Relaxed point defects in IrZn15 (P-6m2)

Each is one defect in a periodic cell, named by the atoms that it adds and removes. Nearby atoms may have rearranged, and its site needn't be the most stable one. Unless it was free, the lattice is the bulk crystal's, which may come from another functional.

One interstitial Be atom (BeIr4Zn60), relaxed in r2SCAN with the lattice free:
65
Lattice="-0.001 0.0006 -9.943 -10.4449 0.0001 -0.0001 -5.2225 9.0455 -0.0001" pbc="T T T"
Zn -9.116 6.796 -9.913
Zn -6.546 6.795 -9.912
Zn -7.831 9.021 -9.913
Zn -9.181 0.727 -7.897
Zn -6.48 0.727 -7.901
Zn -7.831 3.066 -7.897
Zn -3.915 0.803 -7.656
Zn -1.302 0.804 -7.654
Zn -2.61 3.033 -7.69
Zn -11.765 5.268 -7.69
Zn -9.18 5.25 -7.654
Zn -6.483 5.25 -7.654
Zn -3.898 5.267 -7.687
Zn -10.486 7.513 -7.657
Zn -5.176 7.513 -7.654
Zn -7.831 7.537 -7.412
Zn -10.363 2.969 -6.876
Zn -5.301 2.966 -6.874
Zn -13.052 7.632 -6.874
Be -7.827 1.505 -6.232
Zn -10.333 0.061 -5.414
Zn -5.329 0.062 -5.416
Zn -7.83 4.396 -5.414
Zn -13.052 4.521 -5.267
Zn -2.608 0.036 -5.204
Zn -9.169 6.764 -5.205
Zn -6.492 6.764 -5.203
Zn -3.875 2.226 -4.735
Zn -1.34 2.226 -4.735
Zn -10.43 4.572 -4.736
Zn -5.229 4.572 -4.735
Zn -11.698 6.767 -4.735
Zn -3.962 6.767 -4.735
Zn -9.167 2.278 -4.49
Zn -6.493 2.279 -4.487
Zn -13.053 9.008 -4.487
Zn -7.829 7.536 -3.055
Zn -10.487 3.04 -2.481
Zn -5.173 3.04 -2.479
Zn -13.052 7.484 -2.479
Zn -2.607 2.997 -2.353
Zn -11.732 5.283 -2.353
Zn -3.927 5.283 -2.352
Zn -9.172 0.732 -2.311
Zn -6.487 0.731 -2.313
Zn -3.871 0.694 -2.321
Zn -1.343 0.695 -2.317
Zn -7.831 3.056 -2.311
Zn -9.106 5.34 -2.317
Zn -6.553 5.339 -2.319
Zn -10.37 7.53 -2.321
Zn -5.288 7.53 -2.319
Zn -9.167 2.278 -0.136
Zn -6.493 2.278 -0.139
Ir -13.053 4.522 -0.056
Ir -7.83 4.536 -0.062
Zn -13.053 9.008 -0.139
Ir -10.429 9.037 -0.064
Ir -5.231 9.037 -0.062
Zn -11.734 2.271 -0.035
Zn -3.926 2.271 -0.038
Zn -10.444 4.505 -0.035
Zn -5.216 4.505 -0.035
Zn -14.343 6.789 -0.035
Zn -11.763 6.789 -0.038
